Relaxed structures from a DFT study of an O vacancy holding one H in amorphous Ga-Zn oxide (Ga:Zn = 1:5)

They can include metastable forms and reference structures, such as a clean host or a free molecule. Learned potentials proposed many of the starting structures, and made any amorphous part.

A periodic cell (Ga12HO77Zn60, charge +1), relaxed in r2SCAN:
150
Lattice="12.4148 0 0 0 12.4148 0 0 0 12.4148" pbc="T T T"
Ga 0.33 11.373 0.228
Zn 11.258 8.186 0.313
H 3.638 7.358 0.596
Zn 9.129 5.985 0.745
Zn 10.67 1.398 0.875
O 1.625 5.156 0.92
O 9.464 7.863 0.981
Zn 5.35 0.297 1.13
Zn 2.105 7.204 1.086
O 0.555 8.256 1.088
Zn 7.489 9.541 1.229
O 3.509 0.594 1.418
O 10.792 4.995 1.352
O 5.999 8.265 1.397
O 9.706 12.173 1.532
Zn 6.761 3.306 1.618
O 7.552 5.171 1.628
O 6.258 11.087 1.767
O 6.753 1.409 1.924
Zn 6.289 6.54 2.071
O 0.615 11.31 2.075
Zn 7.831 12.17 2.471
O 11.301 2.091 2.643
Ga 2.124 4.766 2.618
Zn 0.49 9.403 2.572
Zn 2.7 11.729 2.585
Ga 11.261 3.984 2.808
Zn 9.362 8.265 2.847
Zn 5.253 9.748 2.817
O 2.323 6.569 3.045
O 8.491 10.131 3.038
Zn 0.201 0.638 3.073
Zn 10.301 11.079 3.158
O 3.503 3.702 3.287
O 3.449 10.145 3.291
O 10.966 9.248 3.433
O 0.505 4.428 3.537
Zn 8.278 4.858 3.479
O 6.675 3.664 3.688
O 1.954 0.7 3.804
O 5.275 6.112 3.754
O 8.389 6.833 3.842
Zn 6.627 1.68 3.958
O 9.901 4.021 4.05
O 8.305 0.733 4.229
Zn 10.117 1.493 4.241
Ga 3.109 2.032 4.203
Ga 5.059 4.28 4.327
Zn 0.856 6.714 4.389
O 0.965 8.756 4.372
O 11.32 12.23 4.352
Zn 3.596 6.841 4.48
O 6.153 9.068 4.489
O 4.834 1.619 4.663
Zn 6.638 7.203 4.767
Zn 2.576 9.697 4.914
Zn 7.877 9.954 4.888
Ga 11.659 8.871 5.104
O 11.519 7.026 5.305
Zn 0.935 4.053 5.414
Zn 9.507 6.968 5.431
O 2.133 5.755 5.647
O 2.325 2.77 5.71
Zn 0.14 11.699 5.807
O 3.581 8.214 5.856
Zn 10.317 3.913 5.976
O 4.81 4.332 6.117
O 8.996 8.73 6.137
Zn 5.078 9.411 6.069
O 10.046 2.032 6.202
Zn 8.414 0.704 6.333
O 1.789 10.647 6.449
O 7.925 11.148 6.425
Zn 5.011 1.112 6.518
O 11.57 10.018 6.524
O 5.007 11.38 6.527
O 6.881 6.655 6.584
O 12.075 4.2 6.784
O 9.717 5.583 6.75
Zn 3.048 4.333 6.968
O 0.308 0.692 7.076
O 6.807 1.502 7.093
Zn 11.754 6.142 7.128
Zn 2.529 7.083 7.105
Zn 9.728 10.344 7.222
Zn 1.859 1.734 7.317
Zn 5.466 5.631 7.422
Zn 3.221 11.442 7.416
Zn 7.712 8.191 7.536
Ga 11.085 1.265 7.58
Ga 6.506 11.173 7.61
Zn 8.168 5.481 7.66
Zn 0.741 9.49 7.672
O 0.773 7.476 7.796
O 6.113 9.282 7.801
O 9.842 12.345 7.773
O 3.591 0.949 7.889
O 3.741 5.995 8.174
O 1.918 3.458 8.365
Zn 6.772 2.808 8.452
O 6.82 4.771 8.692
Zn 0.029 3.949 8.818
O 11.592 5.748 9.107
O 11.444 2.162 9.202
O 8.318 7.307 9.239
O 9.554 9.912 9.234
O 3.634 10.772 9.221
O 6.939 11.684 9.303
Zn 4.942 9.265 9.354
Zn 8.862 11.842 9.363
Zn 3.186 2.783 9.626
O 0.625 9.315 9.611
O 5.163 2.799 9.737
Ga 0.331 7.249 9.695
Zn 3.95 0.182 9.777
O 7.997 2.314 9.996
Zn 9.989 6.412 10.007
Zn 3.541 6.535 10.002
Zn 7.121 6.123 10.239
Zn 11.203 9.654 10.2
Zn 9.886 1.862 10.336
Zn 8.167 9.023 10.323
O 2.347 1.217 10.502
O 3.675 8.385 10.529
Zn 2.339 9.829 10.496
O 1.664 6.366 10.622
Zn 0.435 1.677 10.717
Zn 6.405 1.571 10.84
O 11.229 7.715 10.803
O 6.26 9.061 10.834
O 9.728 0.058 10.924
O 5.371 6.024 10.996
O 0.321 3.69 11.053
Ga 5.133 4.175 11.067
Zn 6.431 10.994 11.145
O 3.32 4.051 11.183
O 8.774 5.485 11.253
O 5.29 0.13 11.414
Zn 8.245 3.643 11.467
Ga 1.716 4.784 11.57
O 1.944 11.055 11.894
Zn 4.991 7.998 12.04
O 8.208 10.291 11.996
O 9.912 2.763 12.117
O 6.381 3.311 12.123
O 11.268 10.31 12.135
Zn 2.75 0.419 12.175
Zn 11.316 4.089 12.213
O 12.296 0.748 12.339
Ga 9.692 11.315 12.295

A periodic cell (Ga12HO77Zn60, charge +1), relaxed in HSE06:
150
Lattice="12.4148 0 0 0 12.4148 0 0 0 12.4148" pbc="T T T"
Ga 0.325 11.377 0.228
Zn 11.278 8.178 0.306
H 3.659 7.305 0.598
Zn 9.137 5.974 0.744
Zn 10.668 1.39 0.881
O 1.637 5.142 0.921
O 9.493 7.842 0.984
Zn 5.354 0.302 1.137
Zn 2.109 7.192 1.088
O 0.572 8.261 1.086
Zn 7.47 9.57 1.238
O 3.516 0.596 1.414
O 10.8 4.978 1.35
O 5.995 8.277 1.398
O 9.701 12.165 1.524
Zn 6.747 3.321 1.621
O 7.55 5.182 1.63
O 6.261 11.103 1.796
O 6.753 1.424 1.922
Zn 6.277 6.549 2.064
O 0.614 11.315 2.07
Zn 7.835 12.19 2.472
O 11.294 2.089 2.646
Ga 2.12 4.761 2.619
Zn 0.493 9.408 2.567
Zn 2.703 11.75 2.595
Ga 11.259 3.976 2.809
Zn 9.369 8.262 2.838
Zn 5.248 9.759 2.833
O 2.319 6.558 3.046
O 8.497 10.12 3.038
Zn 0.2 0.638 3.077
Zn 10.303 11.072 3.15
O 3.505 3.709 3.29
O 3.447 10.164 3.303
O 10.973 9.247 3.431
O 0.504 4.416 3.529
Zn 8.279 4.865 3.477
O 6.664 3.678 3.684
O 1.955 0.73 3.791
O 5.275 6.123 3.755
O 8.395 6.835 3.85
Zn 6.62 1.696 3.952
O 9.903 4.029 4.045
O 8.297 0.739 4.23
Ga 3.116 2.043 4.209
Zn 10.117 1.479 4.251
Ga 5.056 4.298 4.319
O 11.321 12.224 4.348
Zn 0.854 6.717 4.388
O 0.962 8.754 4.367
Zn 3.589 6.842 4.477
O 6.155 9.066 4.497
O 4.828 1.602 4.661
Zn 6.648 7.204 4.768
Zn 2.566 9.695 4.917
Zn 7.88 9.948 4.888
Ga 11.662 8.87 5.095
O 11.518 7.034 5.306
Zn 0.935 4.052 5.406
Zn 9.512 6.967 5.439
O 2.126 5.756 5.644
O 2.325 2.776 5.708
Zn 0.129 11.702 5.824
O 3.576 8.218 5.85
Zn 10.319 3.911 5.97
O 4.802 4.342 6.102
O 8.992 8.727 6.141
Zn 5.085 9.395 6.076
O 10.049 2.032 6.206
Zn 8.408 0.705 6.339
O 7.927 11.144 6.427
Zn 5.017 1.091 6.514
O 11.568 10.012 6.512
O 1.786 10.649 6.454
O 5.011 11.366 6.537
O 6.87 6.657 6.588
O 9.713 5.575 6.749
O 12.075 4.201 6.775
Zn 3.044 4.338 6.961
O 0.301 0.702 7.079
O 6.804 1.51 7.089
Zn 11.756 6.137 7.126
Zn 2.532 7.078 7.101
Zn 9.73 10.34 7.222
Zn 1.862 1.739 7.314
Zn 5.464 5.612 7.426
Zn 3.225 11.434 7.42
Zn 7.708 8.188 7.538
Ga 11.081 1.268 7.584
Zn 8.155 5.493 7.644
Ga 6.511 11.154 7.607
Zn 0.732 9.485 7.666
O 0.776 7.476 7.795
O 6.11 9.275 7.806
O 9.844 12.347 7.77
O 3.586 0.939 7.88
O 3.74 5.999 8.175
O 1.92 3.458 8.362
Zn 6.775 2.794 8.47
O 6.825 4.761 8.686
Zn 0.025 3.946 8.809
O 11.595 5.75 9.104
O 11.438 2.161 9.203
O 8.319 7.306 9.24
O 9.557 9.905 9.232
O 3.631 10.774 9.227
O 6.946 11.67 9.291
Zn 4.939 9.274 9.367
Zn 8.869 11.829 9.357
Zn 3.176 2.799 9.643
O 0.623 9.313 9.602
O 5.157 2.807 9.749
Ga 0.331 7.248 9.687
Zn 3.946 0.187 9.765
O 7.992 2.304 10.01
Zn 9.993 6.422 10.004
Zn 3.536 6.527 10.009
Zn 7.136 6.104 10.231
Zn 11.208 9.654 10.205
Zn 9.882 1.847 10.344
Zn 8.162 9.025 10.324
O 2.359 1.225 10.512
O 3.671 8.379 10.531
Zn 2.333 9.825 10.493
O 1.653 6.368 10.625
Zn 0.443 1.68 10.724
O 11.238 7.716 10.796
O 6.257 9.075 10.835
O 9.734 0.042 10.918
Zn 6.385 1.6 10.871
O 5.386 6.024 10.99
O 0.328 3.69 11.059
Ga 5.132 4.187 11.066
Zn 6.439 11.007 11.132
O 3.321 4.09 11.168
O 8.788 5.474 11.248
O 5.293 0.133 11.415
Zn 8.25 3.637 11.464
Ga 1.71 4.791 11.572
O 1.93 11.056 11.887
Zn 4.993 8.001 12.034
O 8.206 10.293 12.001
O 9.909 2.751 12.12
O 6.377 3.331 12.125
O 11.269 10.315 12.135
Zn 2.754 0.399 12.175
Zn 11.31 4.071 12.208
O 12.292 0.745 12.337
Ga 9.692 11.308 12.291

A periodic cell (Ga12HO77Zn60, charge +1), relaxed in r2SCAN:
150
Lattice="12.4148 0 0 0 12.4148 0 0 0 12.4148" pbc="T T T"
Zn 11.164 8.388 0.235
Ga 0.365 11.471 0.182
Zn 9.456 5.995 0.64
Zn 10.655 1.394 0.897
O 1.648 5.042 0.905
O 9.479 7.858 0.99
O 0.483 8.425 1.021
Zn 1.426 6.917 1.214
Zn 5.371 0.224 1.254
O 11.053 5.018 1.302
Zn 7.379 9.509 1.27
O 3.519 0.598 1.405
H 7.267 5.498 1.391
O 5.744 8.227 1.392
O 8.012 4.889 1.524
Zn 6.772 3.164 1.646
O 9.723 12.164 1.567
Zn 5.058 6.413 1.858
O 6.249 11.025 1.92
O 6.794 1.325 2.028
O 0.622 11.354 2.033
Zn 2.708 11.722 2.52
O 11.374 2.094 2.646
Ga 2.191 4.703 2.631
Zn 0.482 9.488 2.594
Zn 7.854 12.097 2.55
Ga 11.323 3.98 2.793
Zn 9.358 8.237 2.857
Zn 5.171 9.678 2.853
O 2.395 6.536 2.957
Zn 0.249 0.629 3.089
O 8.499 10.082 3.057
Zn 10.302 11.069 3.188
O 3.498 3.617 3.272
O 3.362 10.105 3.251
O 10.971 9.239 3.441
O 0.54 4.511 3.547
Zn 8.334 4.853 3.533
O 6.734 3.696 3.641
O 5.177 6.016 3.779
O 8.44 6.784 3.849
O 1.997 0.628 3.858
O 9.983 4.017 4.048
Zn 6.751 1.702 4.051
O 8.392 0.71 4.256
Zn 10.193 1.489 4.265
Ga 3.094 1.995 4.252
O 0.944 8.675 4.325
Ga 5.066 4.106 4.361
Zn 0.846 6.671 4.386
O 11.363 12.216 4.355
O 6.145 8.97 4.464
Zn 3.569 6.716 4.606
Zn 6.625 7.087 4.633
O 4.897 1.872 4.665
Zn 2.546 9.641 4.887
Zn 7.86 9.865 4.894
Ga 11.652 8.838 5.111
O 11.508 6.998 5.348
Zn 0.912 4.073 5.426
Zn 9.493 6.927 5.478
O 2.276 2.795 5.705
O 2.101 5.774 5.667
Zn 0.149 11.709 5.838
O 3.54 8.196 5.868
Zn 10.358 3.901 5.995
Zn 5.083 9.332 6.039
O 4.754 4.394 6.12
O 10.114 2.029 6.207
O 8.985 8.685 6.157
Zn 8.464 0.669 6.343
O 1.76 10.59 6.411
O 7.954 11.107 6.396
O 5.057 11.333 6.43
Zn 5.083 1.127 6.49
O 6.88 6.579 6.506
O 11.555 10.003 6.517
O 12.105 4.207 6.839
O 9.696 5.529 6.794
O 6.881 1.629 6.913
Zn 3.043 4.316 7.004
O 0.309 0.675 7.144
Zn 11.751 6.142 7.177
Zn 2.51 7.098 7.161
Zn 9.712 10.315 7.221
Zn 3.244 11.373 7.299
Zn 1.829 1.784 7.356
Zn 5.435 5.662 7.431
O 3.501 0.867 7.542
Zn 7.678 8.091 7.52
Ga 11.089 1.269 7.632
Zn 8.085 5.312 7.573
Ga 6.516 11.09 7.554
Zn 0.725 9.494 7.674
O 0.756 7.488 7.833
O 6.09 9.22 7.768
O 9.832 12.354 7.776
O 3.735 6.054 8.223
Zn 6.749 2.673 8.512
O 2.006 3.483 8.451
O 6.743 4.697 8.671
Zn 0.059 3.935 8.853
O 11.629 5.753 9.154
O 8.295 7.308 9.24
O 9.566 9.954 9.231
O 3.679 10.909 9.191
O 6.913 11.73 9.204
O 11.415 2.169 9.254
Zn 4.92 9.372 9.338
Zn 4.072 0.418 9.441
Zn 8.828 11.871 9.352
O 5.077 2.132 9.484
O 0.662 9.365 9.614
Ga 0.339 7.285 9.733
Zn 3.386 3.007 9.762
Zn 9.979 6.452 9.937
O 7.919 2.383 10.119
Zn 3.621 6.575 10.069
Zn 11.235 9.732 10.147
Zn 7.127 5.998 10.175
Zn 8.193 9.036 10.296
Zn 9.823 1.89 10.384
O 2.472 1.348 10.485
Zn 2.383 9.926 10.465
O 3.706 8.463 10.618
Zn 0.566 1.659 10.702
O 1.673 6.467 10.728
O 6.311 9.252 10.713
O 11.205 7.783 10.765
O 9.566 0.093 10.972
O 0.424 3.686 11.009
Zn 6.202 1.818 11.051
O 5.479 6.316 11.068
Zn 6.498 11.147 11.103
O 3.536 4.384 11.175
O 8.831 5.502 11.23
Zn 8.201 3.708 11.542
Ga 1.784 4.801 11.504
O 5.392 0.171 11.648
Zn 5.222 8.164 11.917
O 1.975 11.142 11.856
Zn 3.06 0.364 12.022
O 8.216 10.233 12.071
O 11.282 10.403 12.082
O 9.896 2.796 12.176
O 6.254 3.51 12.214
Zn 11.39 3.985 12.165
O 12.24 0.8 12.277
Ga 4.975 4.939 12.283
Ga 9.657 11.325 12.32

A periodic cell (Ga12HO77Zn60, charge +1), relaxed in HSE06:
150
Lattice="12.4148 0 0 0 12.4148 0 0 0 12.4148" pbc="T T T"
Zn 11.193 8.376 0.227
Ga 0.363 11.469 0.185
Zn 9.464 5.975 0.635
Zn 10.651 1.383 0.901
O 1.675 5.059 0.902
O 9.522 7.83 0.993
O 0.504 8.425 1.021
Zn 1.478 6.938 1.217
Zn 5.376 0.237 1.261
O 11.061 4.993 1.297
Zn 7.362 9.541 1.284
O 3.524 0.601 1.409
H 7.272 5.486 1.371
O 5.732 8.252 1.39
O 8.011 4.885 1.52
O 9.716 12.153 1.562
Zn 6.75 3.178 1.65
Zn 5.072 6.436 1.864
O 6.795 1.344 2.032
O 6.251 11.047 1.951
O 0.619 11.358 2.031
Zn 2.703 11.742 2.533
O 11.363 2.09 2.648
Ga 2.187 4.709 2.629
Zn 0.481 9.49 2.588
Zn 7.857 12.117 2.551
Ga 11.324 3.97 2.791
Zn 9.368 8.231 2.845
Zn 5.165 9.696 2.869
O 2.39 6.535 2.968
Zn 0.244 0.628 3.091
O 8.501 10.067 3.054
Zn 10.3 11.061 3.182
O 3.499 3.633 3.27
O 3.361 10.127 3.268
O 10.976 9.24 3.44
O 0.543 4.498 3.535
Zn 8.342 4.856 3.522
O 6.727 3.712 3.643
O 1.993 0.662 3.847
O 5.176 6.028 3.782
O 8.444 6.784 3.854
Zn 6.749 1.72 4.045
O 9.99 4.029 4.043
Ga 3.097 2.012 4.249
O 8.385 0.713 4.258
Zn 10.193 1.473 4.275
O 0.94 8.678 4.321
Ga 5.062 4.122 4.353
Zn 0.844 6.678 4.389
O 11.362 12.209 4.352
O 6.144 8.972 4.472
Zn 3.567 6.714 4.612
Zn 6.633 7.091 4.635
O 4.891 1.872 4.66
Zn 2.537 9.636 4.893
Zn 7.861 9.861 4.894
Ga 11.654 8.84 5.104
O 11.509 7.008 5.348
Zn 0.914 4.076 5.416
Zn 9.499 6.929 5.482
O 2.279 2.804 5.699
O 2.094 5.777 5.666
O 3.538 8.2 5.869
Zn 0.137 11.709 5.854
Zn 10.363 3.902 5.986
O 4.745 4.401 6.107
Zn 5.091 9.32 6.051
O 10.112 2.032 6.21
O 8.98 8.681 6.161
Zn 8.458 0.669 6.348
O 1.756 10.591 6.417
O 7.955 11.102 6.4
O 5.059 11.324 6.441
Zn 5.08 1.109 6.473
O 6.87 6.582 6.512
O 11.551 9.997 6.508
O 12.107 4.208 6.827
O 9.693 5.523 6.79
O 6.872 1.618 6.92
Zn 3.037 4.318 6.999
O 0.298 0.687 7.142
Zn 11.754 6.136 7.174
Zn 2.513 7.094 7.159
Zn 9.711 10.31 7.22
Zn 1.829 1.786 7.341
Zn 3.245 11.37 7.302
Zn 5.433 5.639 7.434
O 3.494 0.862 7.531
Zn 7.673 8.09 7.525
Ga 11.083 1.275 7.633
Zn 8.074 5.32 7.552
Ga 6.521 11.084 7.555
Zn 0.715 9.489 7.67
O 0.758 7.487 7.833
O 6.09 9.222 7.777
O 9.833 12.358 7.774
O 3.735 6.053 8.222
O 2.005 3.477 8.448
Zn 6.743 2.66 8.521
O 6.75 4.688 8.664
Zn 0.057 3.931 8.847
O 11.63 5.752 9.15
O 8.293 7.306 9.244
O 9.567 9.945 9.229
O 3.672 10.911 9.194
O 6.922 11.718 9.2
O 11.408 2.171 9.251
Zn 8.838 11.855 9.347
Zn 4.043 0.428 9.428
Zn 4.918 9.388 9.351
O 5.066 2.132 9.485
O 0.658 9.362 9.606
Ga 0.338 7.281 9.724
Zn 3.375 3.007 9.776
Zn 9.981 6.452 9.937
O 7.916 2.374 10.123
Zn 3.618 6.572 10.068
Zn 7.134 5.984 10.17
Zn 11.236 9.727 10.154
Zn 8.187 9.034 10.3
Zn 9.819 1.873 10.39
O 2.476 1.344 10.498
Zn 2.376 9.921 10.466
O 3.702 8.458 10.617
Zn 0.572 1.66 10.714
O 1.667 6.465 10.722
O 6.308 9.266 10.72
O 11.214 7.779 10.756
O 9.563 0.076 10.972
Zn 6.187 1.825 11.05
O 0.436 3.684 11.016
O 5.486 6.316 11.069
Zn 6.507 11.16 11.097
O 3.533 4.396 11.174
O 8.838 5.485 11.223
Zn 8.205 3.693 11.543
Ga 1.784 4.809 11.507
O 5.399 0.173 11.662
Zn 5.223 8.165 11.908
O 1.967 11.139 11.857
Zn 3.07 0.343 12.03
O 8.216 10.228 12.08
O 11.283 10.402 12.084
O 9.899 2.782 12.174
O 6.252 3.515 12.214
Zn 11.39 3.965 12.159
O 12.235 0.791 12.277
Ga 4.979 4.941 12.274
Ga 9.657 11.314 12.318

A periodic cell (Ga12HO77Zn60, charge +1), relaxed in r2SCAN:
150
Lattice="12.4148 0 0 0 12.4148 0 0 0 12.4148" pbc="T T T"
Zn 10.994 8.449 0.212
Ga 0.41 11.471 0.191
Zn 8.905 6.124 0.655
Zn 10.706 1.416 0.914
O 1.53 5 0.937
O 9.277 7.959 0.991
O 0.196 8.09 1.191
Zn 7.497 9.435 1.165
Zn 5.417 0.224 1.258
O 11.039 5.056 1.315
Zn 0.124 6.293 1.277
O 3.553 0.531 1.423
O 5.94 8.145 1.359
O 9.761 12.189 1.547
Zn 6.869 3.237 1.639
O 7.644 5.087 1.627
Zn 5.78 6.174 1.812
O 6.316 10.979 1.823
O 6.82 1.363 2.018
O 0.683 11.26 2.032
H 2.756 7.178 2.457
Zn 0.429 9.398 2.541
Zn 2.786 11.631 2.54
Zn 7.869 12.082 2.506
Ga 2.273 4.726 2.565
O 11.451 2.097 2.664
Ga 11.368 3.963 2.818
Zn 5.291 9.597 2.793
Zn 9.349 8.278 2.908
Zn 0.321 0.573 3.065
O 2.544 6.517 3.129
O 8.535 10.141 3.091
O 3.518 3.616 3.248
O 3.463 10 3.225
Zn 10.305 11.092 3.216
Zn 8.365 4.887 3.444
O 0.584 4.638 3.509
O 10.971 9.248 3.466
O 5.334 5.944 3.732
O 6.859 3.628 3.77
O 2.062 0.582 3.853
O 8.51 6.812 3.882
O 10.017 4.056 4.03
Zn 6.825 1.683 4.051
O 8.452 0.661 4.242
Ga 3.111 1.995 4.234
Zn 10.245 1.458 4.269
Ga 5.154 4.041 4.332
O 0.964 8.661 4.3
O 11.431 12.211 4.337
Zn 0.887 6.698 4.48
O 6.199 8.951 4.47
Zn 6.684 7.064 4.641
O 4.922 1.934 4.677
Zn 3.817 6.443 4.873
Zn 2.621 9.525 4.855
Zn 7.887 9.877 4.912
Ga 11.68 8.851 5.119
Zn 0.922 4.085 5.402
O 11.528 7.019 5.388
Zn 9.528 6.932 5.513
O 2.274 2.794 5.679
O 2.071 5.771 5.726
Zn 0.219 11.689 5.82
O 3.607 8.116 5.896
Zn 10.368 3.898 5.976
O 4.614 4.651 5.98
Zn 5.123 9.3 6.035
O 10.149 2.023 6.191
O 9.008 8.688 6.188
Zn 8.491 0.657 6.333
O 1.807 10.522 6.369
O 7.971 11.106 6.415
O 5.091 11.311 6.424
Zn 5.102 1.06 6.463
O 6.884 6.57 6.533
O 11.588 10.02 6.519
O 12.119 4.202 6.825
O 9.707 5.509 6.805
O 6.888 1.606 6.882
Zn 3.009 4.327 7.036
O 0.335 0.646 7.137
Zn 11.757 6.129 7.192
Zn 2.512 7.116 7.208
Zn 9.739 10.321 7.219
Zn 1.844 1.771 7.332
Zn 3.267 11.324 7.274
O 3.5 0.825 7.498
Zn 8.081 5.269 7.54
Zn 5.434 5.665 7.465
Zn 7.699 8.078 7.53
Ga 11.12 1.259 7.623
Ga 6.537 11.072 7.573
Zn 0.745 9.494 7.678
O 0.75 7.489 7.845
O 6.109 9.207 7.785
O 9.848 12.36 7.765
O 3.728 6.025 8.246
Zn 6.758 2.613 8.503
O 2.007 3.446 8.457
O 6.738 4.645 8.638
Zn 0.066 3.934 8.853
O 11.444 2.18 9.238
O 11.614 5.749 9.164
O 9.591 9.946 9.213
O 3.69 10.878 9.173
O 6.943 11.707 9.224
O 8.287 7.286 9.257
Zn 4.032 0.397 9.412
O 5.063 2.098 9.448
Zn 4.946 9.346 9.361
Zn 8.849 11.876 9.352
O 0.67 9.359 9.622
Ga 0.325 7.286 9.74
Zn 3.383 2.988 9.792
Zn 9.964 6.445 9.941
O 7.938 2.312 10.083
Zn 7.103 5.962 10.142
Zn 3.619 6.555 10.095
Zn 11.252 9.753 10.141
Zn 8.203 9.052 10.258
Zn 9.844 1.898 10.353
O 2.477 1.323 10.504
Zn 2.41 9.892 10.464
O 3.736 8.442 10.638
Zn 0.583 1.688 10.744
O 1.668 6.432 10.668
O 6.34 9.22 10.739
O 11.18 7.786 10.773
O 9.794 0.07 10.876
Zn 6.169 1.775 11.03
O 0.379 3.719 11.035
O 5.461 6.254 11.046
Zn 6.496 11.122 11.127
O 3.501 4.335 11.218
O 8.818 5.454 11.229
Zn 8.152 3.656 11.508
Ga 1.771 4.821 11.532
O 5.357 0.134 11.637
Zn 5.262 8.089 11.936
O 2.004 11.106 11.855
Zn 3.119 0.315 12.024
O 8.266 10.317 11.995
Zn 11.252 4.038 12.082
O 11.321 10.395 12.103
O 9.859 2.774 12.191
O 6.27 3.42 12.154
O 12.303 0.809 12.337
Ga 4.985 4.866 12.304
Ga 9.713 11.383 12.289

A periodic cell (Ga12HO77Zn60, charge +1), relaxed in HSE06:
150
Lattice="12.4148 0 0 0 12.4148 0 0 0 12.4148" pbc="T T T"
Zn 11 8.443 0.208
Ga 0.407 11.468 0.195
Zn 8.852 6.149 0.625
Zn 10.702 1.411 0.918
O 1.566 5.005 0.934
O 9.279 7.96 0.985
O 0.191 8.079 1.193
Zn 7.484 9.454 1.169
Zn 5.426 0.23 1.262
O 11.081 5.038 1.318
Zn 0.153 6.281 1.277
O 3.561 0.528 1.426
O 5.928 8.157 1.359
O 9.758 12.182 1.54
Zn 6.841 3.252 1.643
O 7.642 5.093 1.627
Zn 5.761 6.187 1.821
O 6.32 10.989 1.842
O 6.822 1.375 2.025
O 0.679 11.257 2.03
H 2.759 7.171 2.459
Zn 0.435 9.39 2.534
Zn 7.873 12.092 2.51
Ga 2.286 4.726 2.565
Zn 2.785 11.645 2.552
O 11.449 2.095 2.665
Ga 11.381 3.956 2.818
Zn 5.286 9.605 2.801
Zn 9.352 8.277 2.899
Zn 0.322 0.571 3.068
O 2.542 6.515 3.128
O 8.541 10.136 3.094
O 3.529 3.622 3.249
O 3.464 10.017 3.24
Zn 10.311 11.084 3.205
Zn 8.378 4.891 3.431
O 0.598 4.628 3.501
O 10.975 9.243 3.463
O 5.331 5.953 3.741
O 2.065 0.61 3.843
O 6.855 3.643 3.772
O 8.518 6.813 3.886
Zn 6.828 1.7 4.043
O 10.032 4.068 4.022
O 8.448 0.663 4.245
Ga 3.119 2.008 4.235
Zn 10.249 1.442 4.279
Ga 5.156 4.051 4.333
O 0.962 8.66 4.296
O 11.434 12.203 4.334
Zn 0.891 6.702 4.486
O 6.201 8.953 4.477
Zn 6.694 7.069 4.636
O 4.922 1.938 4.679
Zn 3.813 6.445 4.878
Zn 2.613 9.521 4.86
Zn 7.889 9.876 4.912
Ga 11.682 8.85 5.109
Zn 0.929 4.087 5.395
O 11.533 7.027 5.389
Zn 9.537 6.933 5.515
O 2.281 2.801 5.676
O 2.068 5.773 5.728
Zn 0.207 11.687 5.838
O 3.606 8.12 5.899
Zn 10.375 3.901 5.966
O 4.609 4.654 5.974
Zn 5.135 9.288 6.046
O 10.151 2.027 6.191
O 9.006 8.684 6.188
Zn 8.487 0.657 6.337
O 1.804 10.521 6.377
O 7.972 11.101 6.421
O 5.094 11.303 6.436
Zn 5.103 1.046 6.451
O 6.873 6.576 6.532
O 11.585 10.011 6.509
O 12.123 4.204 6.814
O 9.706 5.504 6.801
O 6.884 1.597 6.89
Zn 3.003 4.331 7.036
O 0.326 0.658 7.135
Zn 11.76 6.124 7.192
Zn 2.515 7.111 7.209
Zn 9.739 10.315 7.218
Zn 1.846 1.771 7.32
Zn 3.269 11.322 7.278
O 3.497 0.821 7.491
Zn 8.068 5.279 7.512
Zn 5.431 5.647 7.463
Zn 7.695 8.078 7.527
Ga 11.115 1.266 7.623
Ga 6.542 11.065 7.574
Zn 0.734 9.486 7.674
O 0.753 7.485 7.85
O 6.109 9.209 7.795
O 9.852 12.365 7.76
O 3.727 6.024 8.246
Zn 6.755 2.606 8.509
O 2.007 3.44 8.456
O 6.743 4.641 8.624
Zn 0.062 3.929 8.848
O 11.436 2.185 9.232
O 11.611 5.748 9.165
O 9.591 9.94 9.212
O 3.682 10.879 9.178
O 6.952 11.694 9.221
O 8.28 7.29 9.255
Zn 8.861 11.864 9.344
Zn 4.013 0.404 9.401
O 5.057 2.098 9.447
Zn 4.943 9.361 9.376
O 0.663 9.352 9.616
Ga 0.321 7.28 9.737
Zn 3.376 2.983 9.8
Zn 9.959 6.45 9.938
O 7.939 2.311 10.085
Zn 7.096 5.955 10.126
Zn 3.614 6.552 10.097
Zn 11.25 9.746 10.149
Zn 8.189 9.055 10.256
Zn 9.844 1.89 10.36
O 2.485 1.316 10.516
Zn 2.399 9.886 10.464
O 3.728 8.438 10.634
O 1.658 6.427 10.669
Zn 0.595 1.69 10.763
O 11.18 7.782 10.769
O 6.331 9.232 10.752
O 9.785 0.065 10.879
Zn 6.16 1.784 11.027
O 0.392 3.714 11.046
O 5.462 6.254 11.045
Zn 6.505 11.135 11.123
O 3.502 4.341 11.211
O 8.803 5.452 11.217
Zn 8.158 3.647 11.509
Ga 1.776 4.821 11.531
O 5.365 0.139 11.647
Zn 5.251 8.088 11.932
O 1.993 11.101 11.856
Zn 3.132 0.291 12.03
O 8.265 10.321 11.996
Zn 11.263 4.025 12.093
O 11.317 10.395 12.104
O 9.866 2.771 12.189
O 6.271 3.425 12.154
O 12.297 0.799 12.338
Ga 4.985 4.867 12.296
Ga 9.712 11.379 12.286
